Relaxed structures from a DFT study of rock-salt MgO; (111) film clamped to the lattice of TiN

They can include metastable forms, forms that only their symmetry keeps from distorting, and reference structures, such as a clean host or a free molecule. Many lattices were held, and may come from another functional. Learned potentials proposed many of the starting structures, and made any amorphous part.

A crystal, started in the rock salt structure (MgO), relaxed in PBEsol while clamped as a (111) film:
{"group": "R-3m", "cell": {"a": 2.972, "c": 7.297}, "sites": [["Mg", "3a", 0, 0, 0], ["O", "3b", 0, 0, 0.5]]}

A crystal, started in the rock salt structure (MgO), relaxed in r2SCAN+rVV10 while clamped as a (111) film:
{"group": "R-3m", "cell": {"a": 2.987, "c": 7.23}, "sites": [["Mg", "3b", 0, 0, 0.5], ["O", "3a", 0, 0, 0]]}

A crystal, started in the rock salt structure (MgO), relaxed in LDA while clamped as a (111) film:
{"group": "R-3m", "cell": {"a": 2.951, "c": 7.2}, "sites": [["Mg", "3b", 0, 0, 0.5], ["O", "3a", 0, 0, 0]]}
